Relaxed structures: Fm-3m PbF2(111) on I41/a BaMoO4(101)

5 cells of PbF2(111) on 2 of BaMoO4(101), with [1-21] along [11-1]; the film is strained by +4.3% and −1.6% in the plane and −1.3% along its normal. The learned potential PET-MAD placed the film on the substrate, for up to three pairs of terminations. DFT then relaxed up to 6 Å on each side of the interface, with the rest of the substrate held and the rest of the film rigid, and the same atoms of each slab alone.

The interface (16 Ba, 60 F, 16 Mo, 64 O and 30 Pb atoms), relaxed in r2SCAN+rVV10:
186
Lattice="-2.7941 6.9035 0 -8.3823 -6.9035 0 0 0 53.76" pbc="T T F"
O -6.643 -0.126 7.298
O -1.054 -0.126 7.298
Ba -8.302 1.938 7.422
Ba -2.713 1.938 7.422
O -4.992 -2.453 7.597
O -2.198 4.451 7.597
O -7.763 -3.674 8.168
O -4.969 3.23 8.168
Mo -5.535 -0.971 8.371
Mo -2.741 5.932 8.371
O -9.715 0.104 8.633
O -4.127 0.104 8.633
O -6.934 1.824 9.62
O -1.345 1.824 9.62
Mo -8.382 -3.924 9.788
Mo -5.588 2.98 9.788
O -6.283 -1.331 9.949
O -3.488 5.572 9.949
O -9.041 -2.472 10.564
O -3.452 -2.472 10.564
O -7.056 -4.539 10.796
O -4.262 2.365 10.796
Ba -8.377 0.085 11.062
Ba -2.789 0.085 11.062
Ba -5.588 -2.768 12.334
Ba -2.794 4.136 12.334
O -6.887 1.877 12.576
O -1.299 1.877 12.576
O -10.484 -0.184 12.825
O -4.896 -0.184 12.825
O -7.69 -1.255 13.299
O -2.102 -1.255 13.299
Mo -8.382 -5.654 13.611
Mo -5.588 1.249 13.611
O -7.084 -4.467 13.842
O -4.29 2.437 13.842
O -9.681 -2.825 14.658
O -4.093 -2.825 14.658
Mo -8.382 -1.637 14.889
Mo -2.794 -1.637 14.889
O -6.28 0.867 15.2
O -0.692 0.867 15.2
O -9.074 -0.204 15.674
O -3.486 -0.204 15.674
O -7.084 -2.265 15.923
O -4.29 4.639 15.923
Ba -5.588 -4.524 16.166
Ba -2.794 2.38 16.166
Ba -5.588 -0.506 17.444
Ba -2.794 6.397 17.444
O -9.681 -2.765 17.687
O -4.093 -2.765 17.687
O -7.69 -4.826 17.935
O -4.896 2.078 17.935
O -7.69 1.007 18.409
O -2.102 1.007 18.409
Mo -8.382 -3.393 18.721
Mo -5.588 3.511 18.721
O -7.084 -2.205 18.952
O -4.29 4.699 18.952
O -9.681 -0.563 19.767
O -4.093 -0.563 19.767
Mo -8.382 0.625 19.999
Mo -2.794 0.625 19.999
O -9.074 -3.775 20.31
O -6.28 3.129 20.31
O -6.28 -4.846 20.785
O -3.486 2.058 20.785
O -7.084 -0.003 21.033
O -1.496 -0.003 21.033
Ba -5.588 -2.262 21.276
Ba -2.794 4.642 21.276
Ba -8.401 -5.144 22.538
Ba -5.561 1.8 22.567
O -4.147 -0.523 22.849
O -9.798 -0.595 22.914
O -7.672 -2.576 23.045
O -4.855 4.368 23.1
O -4.846 -3.605 23.57
Mo -8.371 -1.144 23.827
Mo -2.81 -1.113 23.862
O -7.103 0.093 23.912
O -1.969 3.223 23.857
O -1.529 0.105 24.038
O -6.955 -5.195 24.78
O -4.147 1.708 24.957
Mo -5.612 -4.081 25.103
Mo -2.76 2.736 25.37
O -8.826 -1.414 25.499
O -3.415 -1.428 25.479
O -6.202 -2.713 26.023
Ba -11.092 -0.147 26.16
Ba -5.707 -0.094 26.179
O -7.218 2.059 26.18
O -3.325 4.164 26.269
O -1.694 1.87 26.485
F -9.36 1.226 27.826
F -4.97 1.682 28.166
Pb -4.887 -3.953 28.549
F -1.023 -0.57 28.534
F -5.638 -1.235 28.598
Pb -3.712 3.901 28.887
Pb -3.627 -0.084 29.048
Pb -8.194 -0.963 29.088
Pb -8.593 -5.077 29.183
F -9.752 -2.74 29.225
F -6.912 -3.517 29.823
F -3.204 -2.456 29.846
F -7.24 1.08 29.901
F -2.656 1.898 29.944
F -9.996 0.068 30.144
F -4.239 0.074 31.246
F -7.98 -1.239 31.38
F -3.545 4.341 31.384
F -8.749 -5.226 31.57
F -7.519 3.011 31.844
Pb -10.539 -0.699 32.347
Pb -6.654 0.774 32.301
Pb -7.058 -3.421 32.371
Pb -3.249 -2.12 32.352
Pb -2.651 2.12 32.407
F -9.55 -2.965 33.183
F -5.638 -1.585 33.183
F -1.726 -0.204 33.183
F -8.991 1.177 33.183
F -5.079 2.558 33.183
F -7.156 -3.466 34.893
F -3.244 -2.085 34.893
F -10.509 -0.704 34.893
F -6.597 0.676 34.893
F -2.685 2.057 34.893
Pb -9.564 -2.985 35.72
Pb -5.653 -1.604 35.72
Pb -1.741 -0.224 35.72
Pb -9.005 1.157 35.72
Pb -5.094 2.538 35.72
F -8.618 -5.266 36.543
F -8.06 -1.124 36.543
F -4.148 0.256 36.543
F -7.501 3.018 36.543
F -3.589 4.399 36.543
F -9.578 -3.006 38.253
F -5.666 -1.625 38.253
F -1.754 -0.244 38.253
F -9.019 1.137 38.253
F -5.107 2.517 38.253
Pb -8.633 -5.286 39.08
Pb -8.074 -1.144 39.08
Pb -4.162 0.237 39.08
Pb -7.515 2.998 39.08
Pb -3.603 4.379 39.08
F -7.128 -3.425 39.903
F -3.216 -2.045 39.903
F -10.481 -0.664 39.903
F -6.569 0.717 39.903
F -2.658 2.097 39.903
F -8.646 -5.307 41.613
F -8.087 -1.165 41.613
F -4.176 0.216 41.613
F -7.529 2.978 41.613
F -3.617 4.358 41.613
Pb -7.138 -3.447 42.461
Pb -3.226 -2.067 42.461
Pb -10.491 -0.686 42.461
Pb -6.579 0.695 42.461
Pb -2.667 2.075 42.461
F -9.549 -2.961 43.375
F -5.638 -1.58 43.375
F -1.726 -0.199 43.375
F -8.991 1.182 43.375
F -5.079 2.562 43.375
F -7.167 -3.478 44.895
F -3.256 -2.097 44.895
F -10.52 -0.716 44.895
F -6.609 0.665 44.895
F -2.697 2.045 44.895
Pb -9.567 -3.009 45.801
Pb -5.655 -1.628 45.801
Pb -1.744 -0.247 45.801
Pb -9.008 1.134 45.801
Pb -5.096 2.514 45.801
F -8.639 -5.298 46.397
F -8.081 -1.156 46.397
F -4.169 0.224 46.397
F -7.522 2.986 46.397
F -3.61 4.367 46.397

The strained slab of Fm-3m PbF2(111) alone (60 F and 30 Pb atoms), relaxed in r2SCAN+rVV10:
90
Lattice="-2.7941 6.9035 0 -8.3823 -6.9035 0 0 0 32" pbc="T T F"
F -9.537 -2.972 7.05
F -1.716 -0.209 7.048
F -5.067 2.552 7.049
F -5.628 -1.591 7.051
F -8.978 1.171 7.056
Pb -8.606 -5.261 7.631
Pb -8.05 -1.118 7.632
Pb -4.135 0.264 7.633
Pb -7.488 3.023 7.636
Pb -3.577 4.405 7.629
F -7.102 -3.404 8.522
F -3.187 -2.026 8.522
F -10.454 -0.643 8.517
F -6.543 0.736 8.519
F -2.63 2.117 8.521
F -8.637 -5.304 10.04
F -8.077 -1.173 10.04
F -4.164 0.216 10.04
F -7.517 2.976 10.045
F -3.608 4.358 10.034
Pb -3.215 -2.057 10.95
Pb -10.485 -0.678 10.946
Pb -6.57 0.702 10.947
Pb -2.66 2.087 10.949
Pb -7.128 -3.44 10.951
F -9.535 -2.961 11.783
F -5.623 -1.58 11.783
F -1.711 -0.199 11.783
F -8.976 1.181 11.783
F -5.064 2.562 11.783
F -7.141 -3.461 13.493
F -3.229 -2.081 13.493
F -10.494 -0.7 13.493
F -6.582 0.681 13.493
F -2.67 2.062 13.493
Pb -9.549 -2.98 14.32
Pb -5.637 -1.6 14.32
Pb -1.726 -0.219 14.32
Pb -8.99 1.162 14.32
Pb -5.079 2.542 14.32
F -8.603 -5.262 15.143
F -8.044 -1.12 15.143
F -4.133 0.261 15.143
F -7.485 3.022 15.143
F -3.574 4.403 15.143
F -9.562 -3.001 16.853
F -5.651 -1.62 16.853
F -1.739 -0.24 16.853
F -9.003 1.141 16.853
F -5.092 2.522 16.853
Pb -8.618 -5.282 17.68
Pb -8.059 -1.139 17.68
Pb -4.147 0.241 17.68
Pb -7.5 3.003 17.68
Pb -3.588 4.383 17.68
F -7.113 -3.421 18.503
F -3.201 -2.04 18.503
F -10.466 -0.66 18.503
F -6.554 0.721 18.503
F -2.642 2.102 18.503
F -8.631 -5.302 20.213
F -8.072 -1.16 20.213
F -4.16 0.221 20.213
F -7.513 2.982 20.213
F -3.602 4.363 20.213
Pb -7.123 -3.443 21.062
Pb -3.211 -2.062 21.062
Pb -10.476 -0.681 21.062
Pb -6.564 0.699 21.062
Pb -2.652 2.08 21.062
F -9.534 -2.956 21.975
F -5.622 -1.575 21.975
F -1.711 -0.195 21.975
F -8.975 1.186 21.975
F -5.064 2.567 21.975
F -7.152 -3.473 23.495
F -3.24 -2.092 23.495
F -10.505 -0.712 23.495
F -6.593 0.669 23.495
F -2.682 2.05 23.495
Pb -9.552 -3.004 24.401
Pb -5.64 -1.623 24.401
Pb -1.728 -0.243 24.401
Pb -8.993 1.138 24.401
Pb -5.081 2.519 24.401
F -8.624 -5.294 24.997
F -8.065 -1.152 24.997
F -4.154 0.229 24.997
F -7.507 2.99 24.997
F -3.595 4.371 24.997
